Trigonal SrMg2Sb2O8 from first principles

This crystal was built from SrMg2P2O8 (P-3; itself a constructed crystal) by replacing P by Sb.

How was it computed?
The geometry is from r2SCAN (VASP, 520 eV cutoff) under symmetry constraints. Values from the hybrid HSE06 (VASP) and PBEsol (VASP) follow a separate relaxation.

Computing times, on virtual CPUs of a shared AMD EPYC server
Method | k-points | One run
r2SCAN (VASP) | 6×6×3 | 5.9 min on 1 CPU
PBEsol (VASP) | 6×6×3 | 2 min on 1 CPU
mBJ (VASP) | 6×6×3 | 8.4 min on 1 CPU
DSH (VASP) | 3×3×2 | 4.4 min on 8 CPUs
HSE06 (VASP) | 3×3×2 | 3.8 min on 16 CPUs
One run is the wall time to compute the 13-atom cell from scratch, at fixed geometry with those k-points, plus any analysis of its bands, orbitals and charges, which differs between methods. One run of DSH (VASP) leaves out the run for its permittivity. Semilocal runs correct the energies, forces and stresses of HSE06 (VASP) for a coarse k-mesh, and a single run's time leaves them out.

Spin-orbit coupling is left out of the properties listed below, though the crystal holds Sb. The HSE06 k-mesh is coarse, which can put its gap about 0.05 eV off.

Where are the atoms?
The crystal is trigonal (P-3). Its primitive cell in fractional coordinates:
a, b, c = 5.677, 5.677, 8.033 Å; α, β, γ = 90°, 90°, 120°
O 0.3333 0.6667 0.5003
O 0.6667 0.3333 0.4997
O 0.0095 0.3743 0.8171
O 0.9905 0.6257 0.1829
O 0.6257 0.6352 0.8171
O 0.3743 0.3648 0.1829
O 0.3648 0.9905 0.8171
O 0.6352 0.0095 0.1829
Mg 0.3333 0.6667 0.266
Mg 0.6667 0.3333 0.734
Sb 0.3333 0.6667 0.7292
Sb 0.6667 0.3333 0.2708
Sr 0 0 0

What does the calculation predict?
Property | r2SCAN | HSE06 | PBEsol
Band gap (eV) | 2.96 | 4.18 | 2.25
Formation energy (eV/atom) | −2.186 | −2.042 | −2.020
Volume per atom (Å³) | 17.25 | 17.36 | 17.27
Bulk modulus (GPa) | 71 | n/a | 69

In r2SCAN the gap is indirect; the valence edge is mainly O p; the conduction edge is mainly O p, Sb s and O s. The hybrid DSH in the program VASP disagrees on the band gap, giving 6.34 eV.

What is known of its stability?
At 0 K, PBEsol finds no imaginary vibration at the zone centre.